Relaxed surfaces of Nb2O5 (C2/c)

Miller indices refer to the conventional cell with roughly a = 12.8 Å, b = 4.9 Å, c = 5.6 Å, beta = 104.6°. A slab's termination, or an adsorbate's site, needn't be the most stable one. Unless it was free, the lattice is the bulk crystal's, which may come from another functional.

A (11-3) slab (24 Nb and 60 O atoms), relaxed in r2SCAN:
84
Lattice="6.8491 0 0 -0.2958 14.2706 0 0 0 27.7303" pbc="T T F"
O 0.607 12.968 7.148
O 5.214 9.422 8.293
O 4.942 13.272 8.253
Nb -0.088 12.71 8.678
O 2.82 1.283 8.889
O 2.851 4.118 8.994
Nb 3.389 13.915 9.124
O 2.12 12.548 9.193
O 0.21 11.011 9.734
O 0.318 3.238 9.909
Nb 2.248 2.892 9.991
Nb 5.502 9.565 9.965
O 0.116 14.051 10.087
O -0.022 8.22 10.417
O 3.969 10.914 10.408
Nb 2.157 11.128 10.74
O 4.745 5.487 10.757
O 4.22 8.24 10.799
O 4.025 14.048 10.784
O 4.237 2.551 10.869
Nb 5.615 3.86 10.878
O 1.807 9.603 11.641
O 2.185 1.046 11.778
O 2.175 3.832 11.825
O 2.077 6.802 11.928
Nb 4.003 6.934 12.021
O 1.818 12.475 11.987
Nb 0.307 14.159 11.958
Nb 0.637 8.014 12.205
O 6.08 1.071 12.345
O 6.05 9.76 12.34
Nb 4.076 1.019 12.427
O 6.079 12.585 12.421
O 6.197 3.978 12.546
O 6.047 6.767 12.654
O 3.999 5.228 13.471
Nb 5.668 11.111 13.504
O 3.741 11.175 13.519
O 3.539 13.901 13.539
Nb 2.451 4.092 13.594
O 3.841 2.442 13.723
O 3.903 7.936 13.66
O 0.969 13.973 14.007
O 0.906 8.479 14.07
Nb 2.358 12.323 14.137
O 1.27 2.514 14.192
O 1.069 5.239 14.211
Nb 5.99 5.304 14.226
O 0.811 11.187 14.26
O 5.611 9.648 15.077
O 5.462 12.437 15.185
Nb 1.029 1.126 15.303
O 5.579 3.83 15.31
O 5.875 1.073 15.385
O 5.608 6.655 15.39
Nb 4.173 8.4 15.525
O 2.991 3.94 15.744
Nb 0.807 9.481 15.709
Nb 4.502 2.256 15.772
O 2.733 9.613 15.802
O 2.635 12.583 15.905
O 2.92 1.098 15.952
O 3.003 6.812 16.09
O 0.784 2.367 16.947
O 0.589 8.175 16.932
Nb 6.043 12.555 16.852
O 0.573 13.864 16.861
Nb 2.652 5.287 16.99
O 0.065 10.928 16.973
O 0.84 5.501 17.323
O 4.831 8.195 17.314
O 4.694 2.364 17.643
Nb 2.561 13.523 17.739
Nb 6.156 6.85 17.765
O 4.492 13.176 17.822
O 4.599 5.404 17.997
O 2.69 3.867 18.537
Nb 1.421 2.5 18.606
O 1.958 12.297 18.736
O 2.285 0.862 18.842
Nb 4.897 3.705 19.052
O 6.445 6.993 19.437
O 6.717 3.143 19.477
O 4.202 3.447 20.582

A (011) slab (24 Nb and 60 O atoms), relaxed in r2SCAN:
84
Lattice="7.4203 0 0 -2.418 12.5639 0 0 0 27.2668" pbc="T T F"
O -0.014 0.867 7.219
O 4.076 9.527 8.315
O 2.349 11.676 8.528
O 2.503 0.646 8.601
O 0.125 9.904 8.683
Nb 0.499 1.046 8.832
Nb 2.3 9.747 9.045
O 1.106 2.809 9.065
O 4.629 6.866 9.086
Nb -1.654 9.948 9.204
Nb 4.154 0.667 9.341
O 1.794 7.901 9.323
O 5.952 1.696 9.56
O -2.003 11.679 9.587
O 3.665 2.615 10.139
O 2.08 5.15 10.368
O -0.431 6.533 10.509
Nb 5.012 6.792 10.743
O 5.699 8.876 10.744
O 2.705 10.025 10.744
Nb 1.927 3.271 10.799
Nb 1.336 6.813 10.82
Nb 5.566 3.151 10.96
O 4.012 0.011 11.065
O 4.87 4.891 11.119
O 1.278 1.289 11.245
O -0.124 3.596 11.161
O 3.295 7.528 11.591
O 0.816 8.562 11.992
O -0.75 11.087 12.203
O 4.089 12.446 12.403
O 5.279 2.213 12.564
O 2.381 3.315 12.614
Nb 0.87 0.195 12.729
Nb 2.84 9.106 12.737
Nb -0.825 9.26 12.742
O 1.294 6.102 12.782
Nb 4.562 0.057 12.898
O 5.841 7.29 12.953
O 4.545 9.577 13.045
O 1.992 10.838 13.286
O 2.936 0.862 13.477
O 0.37 2.004 13.79
O 6.316 4.592 13.98
O 3.763 5.853 14.222
O 2.467 8.141 14.314
Nb 6.165 2.809 14.369
Nb 2.436 2.671 14.537
Nb 1.713 6.171 14.525
Nb 5.468 6.325 14.529
O -0.406 9.329 14.484
O 5.448 0.653 14.703
O -1.493 12.116 14.653
O 4.219 2.985 14.864
O 1.638 4.344 15.064
O 0.072 6.868 15.275
O 5.013 7.903 15.676
O 2.028 1.578 16.022
O 3.438 10.539 16.148
O 1.012 11.834 16.106
O 6.714 2.855 16.202
Nb 2.742 12.28 16.307
Nb -0.448 8.618 16.447
O 5.603 5.406 16.523
O 2.609 6.554 16.523
Nb 3.296 8.639 16.523
Nb -1.039 12.16 16.467
O 1.319 8.898 16.758
O -1.192 10.281 16.898
O 7.062 0.252 17.128
O 4.775 1.171 17.707
O 2.891 3.751 17.68
Nb 6.572 2.199 17.926
O -0.906 7.529 17.944
Nb 2.542 5.483 18.063
O 2.2 0.057 18.202
Nb 6.008 5.684 18.222
O 3.679 8.565 18.18
Nb 2.807 1.821 18.435
O 0.763 5.526 18.584
O 0.803 2.22 18.666
O 5.959 3.755 18.739
O 4.232 5.904 18.952
O 3.32 2 20.048

A (112) slab (20 Nb and 50 O atoms), relaxed in r2SCAN:
70
Lattice="6.8491 0 0 -2.1858 11.0503 0 0 0 26.43" pbc="T T F"
O 1.055 4.156 7.486
O -0.753 6.318 7.499
O 2.703 1.465 7.645
O 4.459 4.026 7.652
O 6.507 1.316 7.885
Nb 2.695 3.381 7.97
Nb -0.684 4.847 8.341
O 1.004 9.602 9.139
Nb 2.956 0.354 9.175
Nb 6.37 1.254 9.59
O 2.54 3.501 9.719
O -1.051 8.059 9.716
O 4.05 10.275 9.75
O 0.663 5.753 9.762
O 4.421 1.217 9.851
O 2.805 7.728 9.913
O -0.077 3.154 9.954
O 4.958 5.195 10.03
Nb 0.819 7.643 10.045
O 1.46 0.751 10.214
Nb 4.258 8.692 10.607
Nb 1.109 4.1 11.287
O 2.618 5.225 11.773
Nb 4.515 5.231 11.78
O 0.654 7.751 11.803
O 6.252 1.039 11.976
O -1.19 9.745 12.035
O 4.425 3.207 12.115
O 4.877 7.13 12.116
O 1.495 2.601 12.197
O 3.052 9.222 12.199
O 3.29 0.566 12.37
O -0.327 4.757 12.364
Nb 1.362 0.531 12.468
Nb 4.761 1.657 12.987
Nb -0.674 8.143 13.443
Nb 2.726 9.269 13.962
O 4.414 5.043 14.066
O 0.798 9.234 14.06
O 1.035 0.577 14.231
O 2.592 7.198 14.233
O 6.06 2.669 14.314
O -0.337 6.592 14.315
O 5.278 0.055 14.395
O 4.684 8.76 14.454
O 3.433 2.049 14.627
Nb -0.428 4.569 14.65
O 1.469 4.575 14.657
Nb 2.979 5.699 15.143
Nb -0.171 1.108 15.823
O 2.627 9.048 16.216
Nb 3.268 2.157 16.385
O -0.871 4.605 16.4
O 1.282 2.072 16.517
O 4.164 6.645 16.476
O -0.333 8.582 16.579
O 5.138 1.74 16.714
O 3.424 4.047 16.667
O 1.547 6.298 16.711
O 4.7 10.574 16.68
Nb 4.566 8.546 16.84
O 3.083 0.198 17.291
Nb 1.131 9.446 17.255
Nb 4.771 4.952 18.089
Nb 1.392 6.418 18.46
O 4.429 8.483 18.545
O -0.372 5.773 18.778
O 1.384 8.335 18.785
O 4.841 3.481 18.931
O 3.032 5.644 18.944

A (010) slab (20 Nb and 50 O atoms), relaxed in r2SCAN:
70
Lattice="5.5784 0 0 2.362 12.3836 0 0 0 26.4771" pbc="T T F"
O 2.231 1.842 7.273
O 4.604 3.308 7.318
O 6.126 9.075 7.318
O 2.92 10.542 7.273
O 5.365 6.192 7.596
Nb 3.635 1.852 8.24
Nb 7.095 10.531 8.24
O 4.184 0 8.283
Nb 5.585 4.476 8.445
Nb 5.145 7.908 8.445
O 1.735 4.674 9.144
O 3.416 7.71 9.144
O 5.673 2.527 9.387
O 5.057 9.857 9.387
O 4.439 4.877 9.838
O 6.291 7.506 9.838
O 1.395 0 10.002
O 2.86 2.459 9.952
O 2.291 9.924 9.952
Nb 0.98 1.694 10.762
Nb 2.847 4.387 10.813
Nb 2.304 7.997 10.813
Nb 4.172 10.689 10.762
O 2.576 6.192 11.386
O 1.149 3.664 11.663
O 4.002 8.719 11.663
O 5.092 1.307 11.807
O 5.638 11.077 11.807
O 2.304 1.337 12.34
O 3.896 3.646 12.301
O 6.834 8.738 12.301
O 2.847 11.047 12.34
O 5.365 6.192 12.467
Nb 3.804 1.711 13.247
Nb 5.745 4.481 13.23
Nb 4.985 7.903 13.23
Nb 6.926 10.673 13.247
O 4.184 0 14.01
O 1.666 4.855 14.137
O 3.485 7.528 14.137
O 5.653 2.546 14.176
O 5.077 9.837 14.176
O 4.457 4.885 14.67
O 6.273 7.498 14.67
O 2.821 2.528 14.814
O 2.33 9.856 14.814
O 1.395 0 15.091
Nb 1.123 1.805 15.664
Nb 2.991 4.497 15.715
Nb 2.161 7.886 15.715
Nb 4.028 10.578 15.664
O 1.11 3.733 16.525
O 2.576 6.192 16.475
O 4.041 8.651 16.525
O 5.11 1.314 16.639
O 5.62 11.069 16.639
O 3.876 3.665 17.09
O 6.854 8.719 17.09
O 2.235 1.518 17.333
O 2.916 10.866 17.333
Nb 3.964 1.716 18.032
Nb 6.766 10.668 18.032
Nb 5.914 4.339 18.237
O 5.365 6.192 18.194
Nb 4.816 8.044 18.237
O 4.184 0 18.881
O 4.945 2.883 19.159
O 1.739 4.35 19.204
O 3.412 8.033 19.204
O 5.785 9.5 19.159

A (22-1) slab (20 Nb and 50 O atoms), relaxed in r2SCAN:
70
Lattice="6.8491 0 0 -2.4816 11.3729 0 0 0 26.2233" pbc="T T F"
O -0.713 9.743 7.09
O 2.975 5.213 7.544
O 0.832 7.401 7.661
O -0.178 4.927 7.754
O 5.073 7.189 7.928
Nb 4.84 5.433 8.105
Nb -0.422 8.693 8.387
Nb 1.415 5.795 8.536
O 1.196 9.68 9.276
O 2.672 7.279 9.434
O 4.815 9.08 9.624
O 1.65 0.227 9.743
O 4.716 4.802 9.79
O -0.475 2.371 9.899
O 3.843 2.019 9.996
Nb 3.015 8.972 9.987
Nb 3.548 0.263 10.127
O 1.751 4.634 10.051
O 0.109 6.719 10.073
O 3.044 11.15 10.099
Nb 0.253 0.778 10.914
Nb 5.272 3.325 11.049
O 1.43 2.209 11.669
O -0.292 4.535 11.767
O 4.704 6.787 11.85
Nb 1.825 3.991 11.882
Nb -0.156 6.7 11.899
O 2.699 8.853 11.865
O 0.909 11.208 11.914
O 3.647 3.888 12.081
O 5.601 1.822 12.312
O 1.815 6.229 12.264
O 0.128 8.5 12.287
O -2.019 10.989 12.322
Nb 3.341 7.23 12.966
Nb 1.169 9.879 13.257
O 1.39 3.913 13.911
O -0.321 6.119 13.901
O 4.381 8.609 13.937
O 2.695 10.88 13.96
O 3.344 1.848 14.143
Nb 5.166 1.745 14.341
O 3.601 5.901 14.309
Nb -2.184 10.409 14.324
O 1.811 8.255 14.358
O -0.194 10.321 14.374
O 0.434 1.2 14.456
O 5.561 3.527 14.554
Nb 1.719 2.411 15.174
Nb -0.111 4.958 15.309
Nb 3.444 5.472 16.096
O 1.466 5.959 16.125
O 5.24 1.102 16.172
O 3.148 3.716 16.227
Nb 1.494 8.137 16.236
O 4.4 10.39 16.151
O 0.617 3.365 16.324
O 2.276 0.934 16.433
O 5.341 5.509 16.48
O -0.305 8.028 16.599
O 1.837 9.829 16.79
O 3.314 7.428 16.948
Nb 3.095 11.314 17.687
Nb 4.932 8.416 17.837
Nb 2.152 0.302 18.119
O -0.564 9.92 18.295
O 0.321 0.808 18.469
O 3.678 9.708 18.562
O 4.017 0.523 18.68
O 5.223 7.366 19.133

A (40-1) slab (16 Nb and 40 O atoms), relaxed in r2SCAN:
56
Lattice="4.893 0 0 2.4465 11.3805 0 0 0 26.7154" pbc="T T F"
O 6.284 7.375 6.548
O 3.984 2.54 7.185
Nb 6.258 6.706 8.107
O 2.492 10.172 8.122
O 2.234 5.02 8.229
O 2.451 0.142 8.267
Nb 3.611 1.584 8.553
O 4.509 6.206 8.696
Nb 3.535 10.692 9.367
O 0.362 1.231 9.488
Nb 3.583 4.807 9.574
O 2.031 7.819 9.552
O 2.749 2.87 9.745
O 4.62 9.233 10.08
O 5.152 3.846 10.192
O 6.976 10.415 10.964
Nb 1.191 2.453 11.097
O 2.934 5.547 11.086
Nb 6.043 8.493 11.068
O 2.202 0.674 11.227
O 5.162 6.99 11.676
O 4.633 1.666 12.018
Nb 3.62 0.088 12.365
O 2.769 8.149 12.445
O 1.921 3.262 12.596
O 5.201 9.643 12.75
Nb 3.755 6.197 12.863
O 4.6 4.645 13.185
O 2.74 10.774 13.53
Nb 3.584 9.222 13.852
O 2.138 5.776 13.965
O 2.972 0.776 14.12
Nb 1.273 3.95 14.35
O 4.57 7.271 14.27
O 5.153 2.373 14.697
O 2.177 8.43 15.04
O 2.691 3.365 15.489
Nb 3.702 1.586 15.619
Nb 6.19 6.926 15.648
O 4.406 9.872 15.63
O 5.257 5.005 15.752
O 4.634 0.193 16.523
O 2.72 6.187 16.635
O 2.144 1.169 16.97
Nb 3.756 10.612 17.141
O 4.531 2.808 17.227
O 5.308 7.6 17.164
Nb 3.805 4.727 17.349
O 2.831 9.213 18.02
Nb 1.282 2.455 18.163
O 2.442 3.897 18.448
O 5.105 10.4 18.487
O 4.848 5.248 18.594
Nb 5.975 8.713 18.609
O 0.909 1.499 19.531
O 5.948 8.044 20.167

A (221) slab (24 Nb and 60 O atoms), relaxed in r2SCAN with the first 44 atoms held:
84
Lattice="6.8491 0 0 0.8719 12.1514 0 0 0 29.7216" pbc="T T F"
Nb 6.221 1.719 11.782
Nb 3.84 10.855 11.847
O 2.614 0.461 11.985
O 4.426 8.735 12.178
O 6.983 9.37 12.216
O 4.016 5.927 12.625
Nb 6.029 5.249 12.735
O 1.093 5.252 12.752
O 0.808 2.295 12.908
Nb 2.722 2.298 12.926
O 4.735 1.619 13.035
O 2.639 10.328 13.444
O 5.196 10.963 13.482
O 6.137 7.085 13.676
Nb 5.783 8.843 13.813
Nb 2.53 5.827 13.878
O 2.176 7.585 14.015
O 3.116 3.707 14.209
O 5.673 4.342 14.246
O 2.706 0.899 14.656
Nb 4.719 0.221 14.765
O 6.633 0.224 14.783
O 7.219 9.418 14.939
Nb 2.284 9.421 14.956
O 4.297 8.742 15.066
O 1.329 5.3 15.475
O 3.887 5.935 15.513
O 4.827 2.057 15.706
Nb 4.473 3.815 15.843
Nb 1.22 0.799 15.909
O 0.866 2.557 16.046
O 2.678 10.83 16.24
O 5.235 11.465 16.277
O 2.268 8.023 16.686
Nb 4.281 7.344 16.796
O 6.195 7.347 16.813
Nb 0.974 4.393 16.987
O 5.909 4.39 16.97
O 2.987 3.715 17.097
O 0.02 0.272 17.506
O 2.577 0.907 17.543
O 4.389 9.181 17.737
Nb 0.782 7.923 17.94
Nb 4.035 10.939 17.874
O 0.517 2.824 7.063
Nb 0.392 3.488 8.609
O 5.226 3.558 8.579
O 0.47 5.589 8.726
O 2.334 3.542 8.977
O 7.159 8.911 9.327
O 4.275 8.419 9.405
O 3.909 5.776 9.703
Nb 3.939 3.996 9.783
Nb 7.323 7.087 9.808
O 6.843 2.117 10.048
O 5.347 10.86 10.639
Nb 7.216 10.293 10.734
O 1.996 7.215 10.817
Nb 3.969 7.467 10.787
O 2.345 10.374 10.753
O 5.98 6.72 11.034
O 3.121 3.116 11.385
O 5.564 3.918 11.414
O 7.382 12.107 11.581
O 7.342 9.686 18.141
O 1.439 5.724 18.308
O 3.882 6.526 18.336
O 1.022 2.922 18.687
Nb 3.034 2.175 18.935
O 5.007 2.427 18.905
O 5.53 11.419 18.969
Nb 7.508 11.5 18.988
O 2.528 10.933 19.083
O 7.009 7.524 19.674
Nb 6.528 2.555 19.913
Nb 3.064 5.646 19.939
O 3.094 3.866 20.019
O 2.727 1.223 20.317
O 6.693 0.731 20.395
O 4.669 6.1 20.744
O 6.532 4.053 20.996
O 1.777 6.084 21.143
Nb 6.611 6.154 21.113
O 6.486 6.818 22.658

A (10-1) slab (16 Nb and 40 O atoms), relaxed in r2SCAN:
56
Lattice="4.893 0 0 0 12.6068 0 0 0 27.2362" pbc="T T F"
O 4.672 4.392 7.338
O 2.667 10.695 7.338
O 3.851 1.967 8.634
O 3.488 8.271 8.634
Nb 4.015 3.926 8.831
Nb 3.324 10.23 8.831
O 3.063 5.56 9.422
O 4.277 11.864 9.422
O 0.583 4.016 10.037
O 1.864 10.319 10.037
Nb 3.925 0.928 10.225
Nb 3.415 7.231 10.225
O 2.942 2.782 10.743
O 4.398 9.086 10.743
O 0.484 1.493 11.237
O 1.962 7.796 11.237
O 2.717 0.209 11.509
O 4.622 6.513 11.509
Nb 1.472 3.457 11.611
Nb 0.974 9.76 11.611
O 2.006 5.117 12.258
O 0.441 11.42 12.258
Nb 1.425 0.373 12.935
O 4.743 3.51 12.9
Nb 1.022 6.677 12.935
O 2.596 9.814 12.9
O 2.183 2.243 13.245
O 0.264 8.547 13.245
O 4.629 0.925 13.992
O 2.71 7.228 13.992
Nb 3.871 2.795 14.302
O 0.15 5.961 14.336
Nb 3.468 9.098 14.302
O 2.297 12.265 14.336
O 2.887 4.354 14.979
O 4.452 10.658 14.979
Nb 3.421 6.014 15.625
Nb 3.919 12.318 15.625
O 0.271 2.958 15.728
O 2.176 9.262 15.728
O 2.931 1.675 16
O 4.409 7.979 16
O 0.495 0.386 16.493
O 1.951 6.689 16.493
Nb 1.478 2.24 17.011
Nb 0.968 8.543 17.011
O 4.31 5.455 17.2
O 3.029 11.759 17.2
O 1.83 3.911 17.814
O 0.616 10.214 17.814
Nb 0.878 5.545 18.405
Nb 1.569 11.848 18.405
O 1.405 1.201 18.602
O 1.042 7.504 18.602
O 0.221 5.08 19.899
O 2.226 11.383 19.899
